Relaxed crystal structures

K2O (Fm-3m), relaxed in PBE:
{"group": "Fm-3m", "cell": {"a": 6.477}, "sites": [["K", "8c", 0.25, 0.25, 0.25], ["O", "4a", 0, 0, 0]]}

Na2O (Fm-3m), relaxed in PBE:
{"group": "Fm-3m", "cell": {"a": 5.59}, "sites": [["Na", "8c", 0.25, 0.25, 0.25], ["O", "4a", 0, 0, 0]]}

ZrO2 (Fm-3m), relaxed in PBE:
{"group": "Fm-3m", "cell": {"a": 5.116}, "sites": [["O", "8c", 0.25, 0.25, 0.25], ["Zr", "4a", 0, 0, 0]]}

TiO2 (Fm-3m), relaxed in PBE:
{"group": "Fm-3m", "cell": {"a": 4.83}, "sites": [["O", "8c", 0.25, 0.25, 0.25], ["Ti", "4a", 0, 0, 0]]}

Cs2Se (Fm-3m), relaxed in PBE:
{"group": "Fm-3m", "cell": {"a": 8.507}, "sites": [["Cs", "8c", 0.25, 0.25, 0.25], ["Se", "4a", 0, 0, 0]]}
